Relaxed point defects in CdZn2Sn3N6 (P21)

Each is one defect in a periodic cell, named by the atoms that it adds and removes. Nearby atoms may have rearranged, and its site needn't be the most stable one. Unless it was free, the lattice is the bulk crystal's, which may come from another functional.

One interstitial Sn atom (Cd8N48Sn25Zn16, charge +2), loosely relaxed in r2SCAN+rVV10:
97
Lattice="-5.9207 0 -10.2114 5.9434 0 -10.2039 5.9321 -11.0904 0.0038" pbc="T T T"
N 0.886 -0.388 -18.853
Sn 2.552 -4.544 -18.774
N 4.965 -8.891 -18.722
Sn 0.752 -2.382 -18.724
N 1.984 -3.167 -17.172
Zn 4.079 -8.358 -17.006
N 4.307 -6.344 -16.951
Cd 2.166 -6.118 -16.645
N -0.912 -3.5 -15.47
N 5.048 -9.062 -15.42
Sn 6.957 -8.3 -15.322
Sn 1.016 -2.813 -15.333
Sn -0.943 -0.017 -15.292
Sn 5.068 -5.517 -15.241
N 0.969 -0.769 -15.174
N 0.886 -6.361 -14.996
N 7.788 -9.124 -13.631
Cd 3.929 -8.326 -13.625
N 3.951 -6.063 -13.588
N 1.843 -3.545 -13.6
Cd -1.982 -2.795 -13.619
Cd 3.947 -2.808 -13.565
N 3.915 -0.556 -13.566
N -2.017 -0.546 -13.606
Zn 1.96 -0.054 -13.57
N 1.856 -9.11 -13.542
Zn 1.992 -5.557 -13.493
N 6.876 -6.353 -12.006
Sn 6.882 -8.446 -11.941
N 1.033 -6.23 -11.854
Sn 4.954 -5.556 -11.858
Sn -0.91 -5.52 -11.914
Sn 1.019 -2.752 -11.876
N 0.968 -0.678 -11.897
Sn -1.01 -0.014 -11.888
Sn 4.962 -0.005 -11.87
N 4.951 -9.05 -11.754
Sn 1.032 -8.299 -11.842
N -0.92 -3.461 -11.755
N 5.026 -3.501 -11.712
Zn 8.018 -6.23 -10.488
Zn 7.926 -11.077 -10.269
Zn 2.013 -11.042 -10.282
N -1.891 -6.287 -10.26
N 2.068 -9.007 -10.203
N 7.968 -8.965 -10.22
Zn 3.967 -8.301 -10.153
Zn 9.934 -8.342 -10.201
N 3.963 -6.246 -10.187
Zn 2.056 -5.522 -10.24
N 2.037 -3.462 -10.212
Zn -1.887 -2.662 -10.195
Zn 3.92 -2.74 -10.184
N -2.013 -0.665 -10.2
N 3.905 -0.675 -10.209
N -3.948 -3.18 -10.055
N 1.057 -6.28 -8.657
N 6.933 -6.242 -8.669
N 0.971 -0.643 -8.652
Sn 4.951 -11.067 -8.54
Sn 10.751 -10.935 -8.537
N 4.974 -8.998 -8.51
Sn 6.932 -8.369 -8.518
Sn 1.051 -8.349 -8.533
Sn -0.839 -5.6 -8.525
Sn 4.975 -5.491 -8.547
N -0.902 -3.473 -8.524
N 4.901 -3.412 -8.514
Sn 1.053 -2.716 -8.537
Zn 4.014 -8.312 -6.854
Cd 7.941 -11.08 -6.761
N 2.062 -8.818 -6.809
N 7.962 -8.748 -6.757
N 4.185 -6.294 -6.836
Cd 2.079 -5.538 -6.806
N 2.032 -3.273 -6.798
Zn 3.968 -2.751 -6.824
Zn -1.862 -2.728 -6.834
N -1.811 -0.742 -6.827
N 4.114 -0.72 -6.816
Cd 2.039 -11.061 -6.749
N 4.931 -9.074 -5.227
N -0.929 -3.47 -5.228
Sn 4.944 -5.543 -5.092
Sn 1.001 -2.745 -5.09
Sn -1.012 -0.032 -5.075
Sn 6.846 -8.43 -5.003
N 1.034 -6.252 -4.961
N 0.936 -0.693 -4.937
Cd 3.913 -8.324 -3.358
N 3.93 -6.063 -3.373
Zn 1.987 -5.55 -3.356
N 1.831 -3.533 -3.366
Zn 1.95 -0.038 -3.314
N 0.973 -0.714 -1.663
N 5.029 -9.04 -1.552
Sn 0.997 -2.778 -1.65

One interstitial Sn atom (Cd8N48Sn25Zn16, charge +3, atomic moments summing to 0.8 μB), loosely relaxed in r2SCAN+rVV10:
97
Lattice="-5.9207 0 -10.2114 5.9434 0 -10.2039 5.9321 -11.0904 0.0038" pbc="T T T"
Sn 2.723 -4.603 -19.086
N 0.902 -0.446 -18.853
N 4.991 -8.89 -18.713
Sn 0.801 -2.448 -18.717
N 2.029 -3.341 -17.212
Zn 4.029 -8.322 -17.019
N 4.194 -6.293 -16.979
Cd 2.057 -5.765 -16.694
N 5.037 -9.052 -15.455
N -0.918 -3.503 -15.498
Sn 6.951 -8.307 -15.36
Sn 1.015 -2.821 -15.356
Sn -0.952 -0.013 -15.319
Sn 5.027 -5.526 -15.245
N 0.964 -0.781 -15.206
N 0.911 -6.328 -15.015
N 7.801 -9.138 -13.684
Cd 3.915 -8.327 -13.652
Cd -1.995 -2.785 -13.656
N 1.837 -9.09 -13.565
N 3.928 -6.065 -13.584
N 1.847 -3.539 -13.62
Cd 3.95 -2.792 -13.581
N -2.024 -0.538 -13.63
N 3.924 -0.538 -13.582
Zn 1.967 -0.065 -13.608
Zn 1.976 -5.55 -13.479
N 6.857 -6.386 -12.067
Sn 6.849 -8.487 -12.021
Sn 10.884 -11.067 -11.876
Sn 1.025 -8.292 -11.86
Sn 4.961 -5.552 -11.874
Sn -0.944 -5.485 -11.874
Sn 1.032 -2.729 -11.906
N 0.97 -0.652 -11.918
Sn -1.021 -0.012 -11.915
N 4.928 -9.055 -11.779
N 0.992 -6.217 -11.832
N -0.913 -3.43 -11.787
N 5.019 -3.494 -11.719
Zn 7.946 -6.499 -10.516
Zn 2.002 -11.06 -10.295
Zn 7.92 -11.069 -10.28
Zn 2.09 -5.51 -10.267
Zn -1.863 -2.583 -10.28
N 2.079 -9.025 -10.24
N 7.952 -8.882 -10.246
Zn 9.938 -8.373 -10.169
Zn 3.971 -8.295 -10.173
N 3.993 -6.243 -10.189
N 2.02 -3.455 -10.226
Zn 3.917 -2.72 -10.189
N -2.011 -0.63 -10.208
N 3.898 -0.649 -10.216
N -1.976 -6.128 -10.124
N -3.922 -3.148 -10.115
N 1.164 -6.323 -8.661
N 7.005 -6.193 -8.678
N 0.945 -0.659 -8.682
Sn 1.095 -8.397 -8.553
Sn 5.005 -5.476 -8.555
Sn 1.005 -2.727 -8.567
Sn 4.943 -11.045 -8.541
Sn 10.776 -10.955 -8.535
N 4.98 -8.974 -8.525
Sn 6.936 -8.35 -8.493
N -1.008 -3.563 -8.549
N 4.911 -3.405 -8.534
Sn -0.697 -5.667 -8.431
Zn 4.031 -8.305 -6.853
Zn 3.951 -2.755 -6.853
Cd 2.053 -11.07 -6.76
N 2.089 -8.836 -6.821
N 7.974 -8.793 -6.781
N 4.235 -6.293 -6.837
Cd 2.139 -5.537 -6.787
N 1.997 -3.282 -6.839
Zn -1.888 -2.748 -6.828
N -1.802 -0.76 -6.835
N 4.103 -0.731 -6.831
Cd 1.998 -0.008 -6.789
N 4.967 -9.055 -5.24
N -0.938 -3.482 -5.241
Sn 6.885 -8.382 -5.051
Sn 4.946 -5.543 -5.065
Sn 0.987 -2.753 -5.112
Sn -0.992 -0.013 -5.088
N 1 -6.256 -5.005
N 0.941 -0.706 -4.953
Cd 3.922 -8.321 -3.386
Zn 1.969 -5.557 -3.385
N 1.827 -3.541 -3.394
N 3.919 -6.056 -3.342
Zn 1.942 -0.017 -3.34
Sn 0.981 -2.76 -1.698
N 0.962 -0.698 -1.684
N 5.009 -8.998 -1.544

N in place of one Cd atom (Cd7N49Sn24Zn16, charge +1), loosely relaxed in r2SCAN+rVV10:
96
Lattice="-5.9207 0 -10.2114 5.9434 0 -10.2039 5.9321 -11.0904 0.0038" pbc="T T T"
N 0.96 -0.709 -18.875
Sn 1.033 -2.737 -18.767
N 4.988 -9.019 -18.726
Zn 4.011 -8.306 -17.106
Cd 2.044 -5.654 -17.082
N 2.091 -3.372 -17.086
N 4.156 -6.299 -17.028
N 1.74 -0.158 -16.546
N 1.183 -0.593 -15.621
N -0.913 -3.473 -15.462
N 4.997 -8.978 -15.441
Sn 1.069 -3.05 -15.387
Sn 4.714 -10.967 -15.337
Sn 6.954 -8.295 -15.328
Sn 4.971 -5.524 -15.306
N 0.964 -6.234 -15.176
N 1.851 -9.056 -13.591
N 7.758 -9.054 -13.589
Cd 3.933 -8.266 -13.563
N 3.921 -6.019 -13.589
N 1.875 -3.489 -13.594
Cd -1.986 -2.806 -13.596
Cd 3.996 -2.773 -13.594
N -1.993 -0.533 -13.591
N 3.949 -0.51 -13.58
Zn 1.96 -5.574 -13.543
Zn 8.051 -10.971 -13.3
N 0.967 -0.703 -11.956
Sn 1.018 -8.312 -11.851
Sn 6.936 -8.281 -11.851
N 0.987 -6.233 -11.9
N 6.917 -6.219 -11.896
Sn -0.982 -5.548 -11.871
Sn 4.953 -5.518 -11.861
Sn 1.011 -2.776 -11.856
Sn 4.945 -11.059 -11.849
Sn 10.918 -11.087 -11.842
N -0.915 -3.483 -11.758
N 5.006 -9.006 -11.744
N 5.024 -3.461 -11.735
Zn 2.007 -11.086 -10.207
Zn 7.929 -11.088 -10.234
N 2.044 -9.031 -10.2
N 7.968 -9.035 -10.212
Zn 9.891 -8.322 -10.153
N -2.011 -6.263 -10.217
N 3.923 -6.249 -10.214
Zn 2.009 -5.551 -10.244
Zn 7.944 -5.545 -10.247
N -3.879 -3.491 -10.207
N 2.047 -3.477 -10.207
Zn -1.97 -2.779 -10.164
Zn 3.965 -2.768 -10.152
N -2.018 -0.72 -10.23
N 3.909 -0.704 -10.211
Zn 3.946 -8.308 -10.147
N 0.956 -6.28 -8.683
N 6.87 -6.287 -8.695
N 0.891 -0.702 -8.706
Sn 10.913 -11.087 -8.554
Sn -0.965 -5.554 -8.562
Sn 4.953 -5.542 -8.552
N 4.953 -9.022 -8.513
Sn 1.03 -8.359 -8.513
Sn 6.919 -8.348 -8.549
N -0.951 -3.481 -8.535
N 4.992 -3.468 -8.514
Sn 1 -2.763 -8.55
Sn -1.079 -0.006 -8.515
Zn 3.98 -8.342 -6.853
Zn -1.904 -2.77 -6.875
Zn 3.996 -2.801 -6.886
Cd 1.949 -0.017 -6.865
N 2.046 -8.777 -6.794
N 7.968 -8.834 -6.819
N 4.116 -6.291 -6.828
Cd 2.001 -5.568 -6.828
N 2.035 -3.282 -6.827
N -1.829 -0.793 -6.797
N 4.105 -0.762 -6.833
N -0.929 -3.479 -5.251
N 5 -9.012 -5.237
Sn 4.924 -11.068 -5.126
Sn 6.927 -8.306 -5.103
Sn 4.932 -5.568 -5.102
Sn 0.991 -2.747 -5.118
N 0.942 -0.691 -4.965
N 0.944 -6.248 -4.948
Cd 3.942 -8.311 -3.387
N 3.9 -6.046 -3.384
Zn 1.932 -5.535 -3.351
N 1.831 -3.506 -3.397
Zn 7.833 -11.081 -3.34
Sn 1.022 -2.767 -1.653
N 1 -0.692 -1.677
N 5.002 -9.023 -1.54

N in place of one Cd atom (Cd7N49Sn24Zn16, charge +3), loosely relaxed in r2SCAN+rVV10:
96
Lattice="-5.9207 0 -10.2114 5.9434 0 -10.2039 5.9321 -11.0904 0.0038" pbc="T T T"
Sn 5.009 -11.043 -18.665
N 5.026 -9.001 -18.729
Sn 1.095 -2.898 -18.711
N 1.356 -0.669 -18.265
Zn 4.027 -8.323 -17.072
N 4.17 -6.311 -17.031
Cd 2.028 -5.784 -17.018
N 2.09 -3.519 -17.038
N 1.993 -0.561 -17.044
N 1.361 -0.679 -15.841
N 5.051 -9.018 -15.463
N -0.869 -3.44 -15.468
Sn 5.03 -11.045 -15.393
Sn 6.986 -8.284 -15.362
Sn 1.093 -2.877 -15.375
Sn 4.973 -5.541 -15.301
N 0.938 -6.3 -15.138
N -1.922 -0.517 -13.687
N 1.836 -9.09 -13.59
N 7.756 -9.052 -13.603
Cd 3.941 -8.315 -13.621
N 3.918 -6.043 -13.594
Zn 1.958 -5.564 -13.56
N 1.862 -3.489 -13.604
Cd -1.974 -2.792 -13.614
Cd 3.981 -2.813 -13.556
N 3.907 -0.55 -13.493
Zn 7.995 -10.982 -13.385
Sn 4.97 -11.049 -11.92
Sn 1.014 -8.285 -11.867
Sn 6.94 -8.287 -11.86
N 0.993 -6.211 -11.899
N 6.925 -6.217 -11.894
Sn -0.981 -5.535 -11.874
Sn 4.951 -5.542 -11.867
Sn 1.016 -2.768 -11.868
N 0.996 -0.688 -11.927
Sn 10.912 -11.052 -11.81
N -0.91 -3.471 -11.761
N 5.001 -8.997 -11.747
N 5.026 -3.478 -11.711
Zn 2.095 -10.992 -10.316
Zn 7.946 -5.571 -10.251
N -2.027 -0.718 -10.299
Zn 7.911 -11.087 -10.188
N 2.029 -9.007 -10.196
N 7.968 -9.049 -10.204
Zn 3.936 -8.27 -10.173
Zn 9.888 -8.317 -10.157
N -2.014 -6.257 -10.22
N 3.906 -6.224 -10.208
Zn 1.997 -5.505 -10.25
N -3.864 -3.465 -10.203
N 2.047 -3.425 -10.191
Zn -1.952 -2.771 -10.196
Zn 3.975 -2.772 -10.137
N 4.006 -0.702 -10.118
N 6.868 -6.287 -8.694
N 0.956 -6.212 -8.683
Sn 4.766 -11.051 -8.594
Sn -0.981 -5.547 -8.567
Sn 4.95 -5.54 -8.552
N 0.782 -0.683 -8.605
N 4.917 -9.007 -8.508
Sn 6.914 -8.357 -8.549
Sn 1.052 -8.277 -8.506
N -0.978 -3.447 -8.529
N 5.023 -3.434 -8.503
Sn 0.986 -2.752 -8.535
Zn 3.94 -8.282 -6.863
Zn -1.967 -2.964 -6.882
Zn 4.008 -2.786 -6.858
N 2.05 -8.809 -6.83
N 7.961 -8.833 -6.816
N 4.126 -6.25 -6.818
Cd 2.012 -5.535 -6.816
N 2.036 -3.239 -6.819
N 4.103 -0.753 -6.816
N -2.561 -0.66 -6.833
Cd 1.967 -0.008 -6.801
N 4.929 -9.043 -5.264
N -0.962 -3.463 -5.26
Sn 6.886 -8.362 -5.099
Sn 4.959 -5.521 -5.097
Sn 0.965 -2.746 -5.118
Sn 4.752 -11.061 -5.048
N 0.956 -6.227 -4.952
N 0.768 -0.688 -5.003
Cd 3.918 -8.262 -3.381
N 3.9 -6.01 -3.391
Zn 1.931 -5.514 -3.353
N 1.824 -3.467 -3.394
Zn 1.911 -0.004 -3.384
Sn 1.005 -2.768 -1.644
N 0.999 -0.682 -1.61
N 4.996 -8.997 -1.549

N in place of one Cd atom (Cd7N49Sn24Zn16, charge -1), loosely relaxed in r2SCAN+rVV10:
96
Lattice="-5.9207 0 -10.2114 5.9434 0 -10.2039 5.9321 -11.0904 0.0038" pbc="T T T"
N 0.913 -0.689 -18.916
N 4.963 -9.047 -18.718
Sn 1.004 -2.701 -18.73
Zn 4.014 -8.391 -17.033
N 4.096 -6.348 -17.002
Cd 2 -5.529 -16.98
N 1.983 -3.283 -16.996
N 7.884 -10.777 -15.775
N -0.96 -3.502 -15.468
N 5.018 -9.145 -15.44
Sn 0.911 -2.547 -15.364
Sn 4.951 -5.595 -15.28
Sn -0.846 -0.138 -15.321
Sn 6.917 -8.4 -15.216
N 0.92 -6.299 -15.162
N 1.757 -3.477 -13.675
N 1.829 -9.088 -13.592
Cd 3.94 -8.383 -13.618
N 3.871 -6.098 -13.58
Zn 1.913 -5.525 -13.588
Cd -2.033 -2.793 -13.614
Cd 3.887 -2.803 -13.623
N -1.99 -0.522 -13.605
N 3.96 -0.538 -13.569
N 7.782 -9.003 -13.459
Zn 8.036 -10.971 -13.442
N 0.978 -0.7 -12.003
Sn 1.012 -8.308 -11.882
N 0.969 -6.227 -11.894
N 6.872 -6.206 -11.856
Sn -1.007 -5.546 -11.859
Sn 4.897 -5.539 -11.863
Sn 0.993 -2.782 -11.89
Sn -0.995 -0.002 -11.879
Sn 4.996 -0.023 -11.851
Sn 6.908 -8.271 -11.777
N -0.948 -3.482 -11.758
N 4.964 -3.478 -11.757
N 4.991 -9.029 -11.733
Zn 1.997 -0.007 -10.297
N 2.046 -9.051 -10.239
N 7.96 -9.034 -10.167
Zn 3.948 -8.325 -10.152
Zn 9.873 -8.345 -10.161
N -2.039 -6.286 -10.209
N 3.893 -6.262 -10.193
Zn 1.977 -5.552 -10.228
Zn 7.91 -5.538 -10.206
N -3.924 -3.491 -10.183
N 1.994 -3.493 -10.204
Zn -2.003 -2.799 -10.16
Zn 3.918 -2.775 -10.158
N -2.007 -0.735 -10.226
N 3.89 -0.716 -10.239
Zn -3.928 -0.043 -10.229
N 0.946 -0.705 -8.756
Sn 0.982 -8.392 -8.606
N 0.939 -6.332 -8.642
N 6.862 -6.274 -8.626
Sn 4.927 -0.043 -8.55
N 4.972 -9.034 -8.523
Sn 6.942 -8.34 -8.504
Sn -1.003 -5.611 -8.535
Sn 4.932 -5.536 -8.543
N -0.991 -3.547 -8.536
N 4.958 -3.471 -8.526
Sn 0.944 -2.76 -8.543
Sn -1.025 -0.031 -8.529
Zn 4.095 -8.293 -6.875
Zn -1.984 -2.844 -6.857
Zn 3.961 -2.798 -6.869
N 2.024 -8.906 -6.826
N 7.959 -8.88 -6.792
N 4.085 -6.299 -6.814
Cd 1.974 -5.573 -6.789
N 1.983 -3.311 -6.83
N -1.467 -0.976 -6.833
N 4.085 -0.767 -6.819
Cd 1.97 -0.071 -6.824
N 2.279 -10.284 -6.645
N 4.968 -9.064 -5.241
N -0.964 -3.557 -5.231
Sn 6.902 -8.35 -5.098
Sn 4.934 -5.535 -5.084
Sn 0.939 -2.766 -5.117
Sn -1.007 -0.043 -5.129
N 0.929 -6.338 -4.937
N 0.952 -0.72 -4.922
Cd 3.953 -8.323 -3.374
N 3.889 -6.065 -3.371
N 1.785 -3.547 -3.394
Zn 1.97 -0.033 -3.356
Zn 1.915 -5.569 -3.333
N 1.003 -0.726 -1.695
Sn 0.976 -2.797 -1.648
N 5.012 -9.045 -1.523

N in place of one Cd atom (Cd7N49Sn24Zn16, charge +2, atomic moments summing to 0.8 μB), loosely relaxed in r2SCAN+rVV10:
96
Lattice="-5.9207 0 -10.2114 5.9434 0 -10.2039 5.9321 -11.0904 0.0038" pbc="T T T"
Sn 5.062 -11.044 -18.658
N 5.031 -8.997 -18.728
Sn 1.096 -2.865 -18.691
N 1.321 -0.695 -18.293
Zn 4.025 -8.327 -17.071
N 4.163 -6.313 -17.027
Cd 2.018 -5.756 -17.018
N 2.078 -3.518 -17.031
N 1.981 -0.499 -17.036
N 1.326 -0.696 -15.789
N 5.056 -9.011 -15.464
N -0.878 -3.446 -15.462
Sn 5.082 -11.042 -15.399
Sn 6.986 -8.273 -15.357
Sn 1.085 -2.845 -15.385
Sn 4.963 -5.528 -15.304
N 0.936 -6.313 -15.139
N -1.91 -0.502 -13.694
N 1.838 -9.093 -13.589
N 7.76 -9.048 -13.604
Cd 3.944 -8.326 -13.627
N 3.916 -6.051 -13.595
Zn 1.953 -5.564 -13.564
N 1.848 -3.503 -13.61
Cd -1.975 -2.778 -13.617
Cd 3.962 -2.808 -13.567
N 3.912 -0.544 -13.511
Zn 7.982 -11 -13.447
Sn 4.974 -11.056 -11.913
Sn 1.015 -8.289 -11.868
Sn 6.946 -8.29 -11.862
N 0.99 -6.217 -11.895
N 6.922 -6.22 -11.895
Sn -0.984 -5.537 -11.875
Sn 4.947 -5.543 -11.87
Sn 1.016 -2.777 -11.872
N 1.005 -0.692 -11.94
Sn 10.908 -11.055 -11.819
N -0.916 -3.471 -11.758
N 5.007 -9.003 -11.749
N 5.015 -3.478 -11.722
Zn 2.086 -11.005 -10.298
N -2.025 -0.719 -10.288
N 7.972 -9.051 -10.205
N 2.03 -9.007 -10.198
Zn 3.943 -8.283 -10.173
N -2.013 -6.255 -10.215
N 3.909 -6.233 -10.208
Zn 7.939 -5.566 -10.243
Zn 2.001 -5.509 -10.249
N -3.878 -3.476 -10.198
N 2.045 -3.428 -10.191
Zn -1.967 -2.776 -10.188
Zn 1.985 -0.002 -10.196
Zn 9.891 -8.319 -10.148
Zn 3.976 -2.766 -10.134
N 4.018 -0.695 -10.11
N 6.865 -6.303 -8.693
N 0.949 -6.204 -8.68
Sn 4.746 -11.065 -8.558
Sn -0.99 -5.535 -8.555
Sn 4.956 -5.535 -8.554
N 0.78 -0.682 -8.608
N 4.921 -9.016 -8.511
Sn 6.914 -8.367 -8.545
Sn 1.054 -8.273 -8.508
N -0.984 -3.441 -8.518
N 5.02 -3.439 -8.508
Sn 0.98 -2.753 -8.534
Zn 3.964 -8.275 -6.864
Zn -1.993 -2.889 -6.871
Zn 4.014 -2.78 -6.859
N 2.06 -8.772 -6.827
N 7.964 -8.844 -6.815
N 4.127 -6.246 -6.818
Cd 2.014 -5.527 -6.814
N 2.037 -3.235 -6.819
N -2.519 -0.733 -6.829
N 4.122 -0.744 -6.814
Cd 1.991 -0.02 -6.806
N 4.936 -9.048 -5.263
N -0.964 -3.457 -5.26
Sn 4.738 -11.072 -5.088
Sn 6.888 -8.369 -5.1
Sn 4.964 -5.519 -5.094
Sn 0.962 -2.747 -5.117
N 0.949 -6.215 -4.952
N 0.77 -0.687 -5.007
Cd 3.924 -8.275 -3.387
N 3.901 -6.021 -3.39
Zn 1.935 -5.512 -3.352
N 1.826 -3.467 -3.394
Zn 1.914 -0.011 -3.388
Sn 1.002 -2.777 -1.642
N 0.997 -0.688 -1.612
N 4.996 -9 -1.547

N in place of one Zn atom (Cd8N49Sn24Zn15, charge +1), loosely relaxed in r2SCAN+rVV10:
96
Lattice="-5.9207 0 -10.2114 5.9434 0 -10.2039 5.9321 -11.0904 0.0038" pbc="T T T"
N 0.99 -0.688 -18.796
N 4.978 -8.998 -18.727
Sn 1.043 -2.758 -18.743
Zn 3.976 -8.294 -17.103
N 4.135 -6.28 -17.028
Cd 2.043 -5.499 -17.006
N 2.066 -3.184 -16.979
N 4.918 -9.01 -15.455
N -0.869 -3.436 -15.432
Sn 4.82 -11.043 -15.291
Sn 6.874 -8.427 -15.342
Sn 5.001 -5.571 -15.297
N 0.98 -6.242 -15.173
Sn 1.056 -2.711 -15.244
N 0.944 -0.488 -14.78
N 7.227 -10.977 -13.555
N 7.543 -9.586 -13.582
N 1.804 -9.071 -13.598
Cd 3.882 -8.282 -13.593
N 3.934 -6.04 -13.589
Zn 1.97 -5.556 -13.554
N 1.92 -3.512 -13.594
Cd -1.996 -2.786 -13.596
Cd 4.036 -2.769 -13.606
N 4.059 -0.563 -13.614
N -2.085 -0.525 -13.589
N 0.993 -0.46 -12.304
Sn 4.808 -11.05 -11.869
Sn 0.991 -8.31 -11.864
N 6.939 -6.336 -11.904
N 0.995 -6.23 -11.898
Sn 4.976 -5.564 -11.867
Sn -0.963 -5.524 -11.883
Sn 1.075 -2.726 -11.921
Sn 6.883 -8.408 -11.835
N -0.866 -3.428 -11.763
N 4.927 -9.006 -11.74
N 5.057 -3.511 -11.732
Zn 8.031 -11.034 -10.28
Zn 7.953 -5.561 -10.256
Zn 2.013 -5.537 -10.267
Zn 1.991 -11.085 -10.217
N 2.023 -9.029 -10.201
N 7.968 -9.016 -10.194
Zn 9.893 -8.296 -10.169
N -1.99 -6.237 -10.223
N 3.927 -6.238 -10.201
N -3.866 -3.495 -10.194
N 2.067 -3.44 -10.246
Zn -1.958 -2.78 -10.161
Zn 3.999 -2.773 -10.171
N -2.021 -0.722 -10.187
N 3.949 -0.715 -10.226
Zn 3.918 -8.285 -10.127
N 0.954 -0.716 -8.823
N 0.97 -6.241 -8.661
N 6.899 -6.223 -8.653
Sn 4.963 -11.072 -8.553
Sn 10.903 -11.073 -8.559
Sn -0.97 -5.533 -8.551
Sn 1.032 -2.779 -8.567
N 4.969 -8.996 -8.521
Sn 1.002 -8.307 -8.546
Sn 6.93 -8.284 -8.53
Sn 4.957 -5.523 -8.542
N -0.935 -3.461 -8.529
N 5.001 -3.452 -8.513
Zn -1.873 -2.778 -6.854
Zn 4.03 -2.789 -6.858
Cd 2.02 -0.021 -6.917
N 2.029 -8.869 -6.817
N 7.951 -8.847 -6.826
Zn 4.005 -8.312 -6.85
N 4.138 -6.279 -6.806
Cd 2.02 -5.583 -6.781
N 2.069 -3.304 -6.846
N -1.762 -0.755 -6.822
N 4.156 -0.764 -6.833
Cd -3.85 -0.027 -6.757
N -0.875 -3.527 -5.266
N 4.983 -9.033 -5.247
Sn 6.91 -8.3 -5.116
Sn 4.975 -5.521 -5.083
Sn 1.035 -2.772 -5.125
Sn -0.919 -0.007 -5.092
N 1.03 -0.716 -5.039
N 0.973 -6.384 -4.922
Cd 3.895 -8.439 -3.395
N 3.924 -6.131 -3.383
N 1.841 -3.564 -3.391
Zn 1.877 -0.008 -3.353
Zn 1.964 -5.589 -3.34
Sn 1.034 -2.78 -1.654
Sn -0.968 -0.015 -1.698
N 1.012 -0.704 -1.649
N 4.975 -9.032 -1.54

N in place of one Zn atom (Cd8N49Sn24Zn15, charge +3), loosely relaxed in r2SCAN+rVV10:
96
Lattice="-5.9207 0 -10.2114 5.9434 0 -10.2039 5.9321 -11.0904 0.0038" pbc="T T T"
Sn 5.001 -11.069 -18.771
N 0.995 -0.703 -18.814
N 4.994 -9 -18.719
Sn 1.038 -2.77 -18.748
Zn 3.98 -8.287 -17.109
N 4.139 -6.281 -17.023
Cd 2.051 -5.498 -17.006
N 2.065 -3.167 -16.976
N 4.933 -9.009 -15.451
Sn 6.883 -8.416 -15.399
N -0.89 -3.437 -15.432
Sn 4.776 -11.027 -15.307
Sn 5.003 -5.567 -15.294
Sn 1.038 -2.763 -15.25
N 0.98 -6.238 -15.174
N 0.945 -0.503 -14.766
N 7.147 -10.97 -13.56
N 7.438 -9.636 -13.584
N 1.813 -9.068 -13.599
Cd 3.883 -8.261 -13.598
N 3.935 -6.037 -13.589
Zn 1.974 -5.566 -13.554
N 1.919 -3.514 -13.594
Cd -2.016 -2.807 -13.597
Cd 4.032 -2.761 -13.605
N -2.085 -0.534 -13.6
N 3.994 -0.54 -13.613
N 0.982 -0.473 -12.331
Sn 4.753 -11.025 -11.873
Sn 1.005 -8.306 -11.862
N 6.943 -6.345 -11.905
N 0.996 -6.226 -11.898
Sn 4.977 -5.559 -11.869
Sn -0.962 -5.519 -11.871
Sn 1.06 -2.771 -11.919
Sn 6.892 -8.401 -11.78
N -0.884 -3.425 -11.765
N 4.941 -9 -11.748
N 5.052 -3.508 -11.736
Zn 7.956 -5.559 -10.252
Zn 2.019 -5.54 -10.266
Zn 8.071 -11.023 -10.187
N 2.036 -9.033 -10.206
N 7.992 -9.022 -10.169
Zn 9.912 -8.287 -10.155
N -1.99 -6.237 -10.218
N 3.931 -6.239 -10.205
N -3.869 -3.498 -10.196
N 2.067 -3.433 -10.248
Zn -1.963 -2.788 -10.155
Zn 4.003 -2.778 -10.172
N -2.005 -0.724 -10.194
N 3.964 -0.718 -10.218
Zn -3.948 0.001 -10.23
Zn 3.921 -8.276 -10.122
N 0.96 -0.726 -8.806
N 0.975 -6.236 -8.66
Sn 1.014 -8.298 -8.56
N 6.904 -6.219 -8.649
Sn 1.03 -2.789 -8.563
Sn 4.979 -11.069 -8.549
N 4.984 -8.998 -8.532
Sn 6.94 -8.275 -8.511
Sn -0.968 -5.533 -8.548
Sn 4.957 -5.525 -8.543
N -0.939 -3.462 -8.53
N 4.997 -3.456 -8.514
Zn 4.02 -8.311 -6.864
Zn -1.869 -2.783 -6.852
Zn 4.025 -2.801 -6.867
Cd 2.009 -0.032 -6.9
N 2.052 -8.885 -6.84
N 7.965 -8.857 -6.819
N 4.136 -6.284 -6.809
Cd 2.024 -5.577 -6.781
N 2.065 -3.303 -6.842
N -1.753 -0.759 -6.826
N 4.167 -0.771 -6.835
Cd -3.829 -0.034 -6.816
N 4.989 -9.033 -5.257
N -0.881 -3.525 -5.26
Sn 6.923 -8.297 -5.118
Sn 4.973 -5.521 -5.094
Sn 1.028 -2.774 -5.123
Sn -0.938 -0.008 -5.085
N 1.012 -0.717 -5.027
N 0.978 -6.393 -4.917
Cd 4.03 -8.343 -3.394
N 3.924 -6.092 -3.381
N 1.827 -3.568 -3.391
Zn 1.859 -0.003 -3.356
Zn 1.959 -5.589 -3.337
Sn 1.029 -2.78 -1.655
N 1.006 -0.703 -1.659
Sn -0.978 -0.016 -1.706
N 4.982 -9.031 -1.529
